Relaxed structures: P-6m2 TaN(10-10) on P42/mnm GeO2(100)

3 cells of TaN(10-10) on 2 of GeO2(100), with [0001] along [001]; the film is strained by +0.1% and −0.2% in the plane and +0.1% along its normal. The learned potential PET-MAD placed the film on the substrate, for up to three pairs of terminations. DFT then relaxed up to 6 Å on each side of the interface, with the rest of the substrate held and the rest of the film rigid, and the same atoms of each slab alone.

The strained slab of P-6m2 TaN(10-10) alone (15 N and 15 Ta atoms), relaxed in r2SCAN+rVV10:
30
Lattice="2.8753 0 0 0 8.7991 0 0 0 24" pbc="T T F"
N 2.873 1.19 6.606
N 2.873 4.123 6.607
N 2.873 7.056 6.607
Ta 1.436 2.657 7.206
Ta 1.436 5.59 7.206
Ta 1.436 8.523 7.206
N 2.873 2.657 8.964
N 2.873 5.59 8.964
N 2.873 8.523 8.964
Ta 1.435 1.19 9.803
Ta 1.435 4.123 9.803
Ta 1.435 7.056 9.803
N 2.872 1.191 11.504
N 2.872 4.124 11.504
N 2.872 7.057 11.504
Ta 1.435 2.657 12.351
Ta 1.435 5.59 12.351
Ta 1.435 8.523 12.351
N 2.87 2.656 14.033
N 2.87 5.589 14.033
N 2.87 8.522 14.033
Ta 1.437 1.191 14.884
Ta 1.437 4.124 14.884
Ta 1.437 7.057 14.884
N 2.871 1.193 16.568
N 2.871 4.126 16.568
N 2.871 7.059 16.568
Ta 1.435 2.659 17.404
Ta 1.435 5.592 17.404
Ta 1.435 8.525 17.404
